Relaxed structures from a DFT study of Y on Ti's site in TiN (Fm-3m)

They can include metastable forms and reference structures, such as a clean host or a free molecule. Learned potentials proposed many of the starting structures, and made any amorphous part.

A periodic cell (N64Ti63Y), relaxed in PBEsol:
128
Lattice="0 8.4076 8.4076 8.4076 0 8.4076 8.4076 8.4076 0" pbc="T T T"
N 2.102 2.105 2.104
N 4.202 4.205 2.103
Ti 6.305 4.205 2.103
N 6.301 6.305 2.104
Ti 8.403 6.271 2.137
Ti 6.269 8.408 2.14
Ti 10.542 8.407 2.14
N 8.405 8.409 2.225
Ti 4.2 0.002 4.203
Ti 2.101 2.104 4.204
N 4.202 2.104 4.203
Ti 6.302 2.104 4.202
Ti 0 4.204 4.203
N 2.101 4.205 4.203
Ti 4.199 4.204 4.203
N 6.302 4.205 4.203
Ti 8.408 4.204 4.204
N 4.202 6.306 4.203
Ti 6.302 6.306 4.204
N 8.405 6.306 4.216
Ti 10.509 6.306 4.205
N 6.303 8.409 4.216
Ti 8.408 8.41 4.233
N 10.508 8.409 4.216
N 8.405 10.512 4.216
Ti 6.269 0.001 6.267
Ti 4.203 2.103 6.307
N 6.301 2.106 6.303
Ti 8.403 2.14 6.27
Ti 2.099 4.205 6.304
N 4.202 4.205 6.304
Ti 6.305 4.207 6.304
N 8.405 4.218 6.305
Ti 10.506 4.207 6.304
N 2.102 6.305 6.303
Ti 4.204 6.308 6.306
N 6.304 6.307 6.305
Ti 8.404 6.307 6.305
N 10.508 6.307 6.305
Ti 12.611 6.308 6.306
N 4.215 8.409 6.304
Ti 6.304 8.408 6.303
N 8.405 8.409 6.325
Ti 10.506 8.408 6.303
N 12.596 8.409 6.305
Ti 4.204 10.51 6.306
N 6.303 10.511 6.305
Ti 8.403 10.511 6.306
N 10.508 10.511 6.305
N 8.406 12.6 6.304
Y 8.406 0.001 8.407
Ti 6.266 2.141 8.408
Ti 10.545 2.141 8.407
N 8.405 2.226 8.407
N 6.303 4.218 8.407
Ti 8.408 4.234 8.407
N 10.508 4.218 8.407
Ti 12.607 4.204 8.407
Ti 2.138 6.27 8.407
N 4.215 6.306 8.407
Ti 6.301 6.306 8.407
N 8.405 6.327 8.407
Ti 10.51 6.306 8.407
N 12.596 6.307 8.407
Ti 14.673 6.27 8.407
N 2.223 8.409 8.407
Ti 4.23 8.41 8.407
N 6.323 8.409 8.407
Ti 8.407 8.41 8.407
N 10.488 8.409 8.407
Ti 12.58 8.411 8.407
N 14.588 8.409 8.407
N 4.215 10.511 8.407
Ti 6.301 10.513 8.407
N 8.405 10.491 8.407
Ti 10.51 10.513 8.407
N 12.596 10.512 8.407
N 6.303 12.6 8.407
Ti 8.407 12.583 8.407
N 10.508 12.6 8.407
Ti 12.607 12.612 8.407
N 8.405 14.591 8.407
Ti 8.404 2.14 10.544
Ti 6.305 4.207 10.51
N 8.405 4.219 10.51
Ti 10.506 4.207 10.51
Ti 4.205 6.308 10.508
N 6.303 6.307 10.509
Ti 8.404 6.307 10.509
N 10.507 6.307 10.509
Ti 12.61 6.308 10.508
N 4.215 8.409 10.51
Ti 6.305 8.408 10.511
N 8.405 8.409 10.489
Ti 10.506 8.408 10.512
N 12.596 8.409 10.51
Ti 4.204 10.51 10.508
N 6.303 10.511 10.509
Ti 8.403 10.511 10.509
N 10.508 10.511 10.509
Ti 12.61 10.511 10.508
N 14.709 10.513 10.511
N 8.405 12.6 10.51
Ti 10.506 12.613 10.51
N 12.609 12.613 10.51
N 10.51 14.712 10.511
N 8.406 6.306 12.598
Ti 10.51 6.306 12.61
N 6.303 8.409 12.598
Ti 8.407 8.411 12.582
N 10.508 8.409 12.598
Ti 12.607 8.41 12.611
N 8.405 10.512 12.598
Ti 10.509 10.512 12.61
N 12.609 10.512 12.611
Ti 14.709 10.512 12.612
N 10.509 12.613 12.611
Ti 12.607 12.612 12.611
N 14.71 12.613 12.611
N 12.609 14.714 12.611
Ti 14.709 14.714 12.61
N 8.405 8.409 14.59
Ti 10.543 8.408 14.674
N 10.51 10.513 14.711
N 12.609 12.613 14.712
Ti 14.712 12.613 14.711
N 14.709 14.712 14.711
Ti 16.81 14.678 14.676
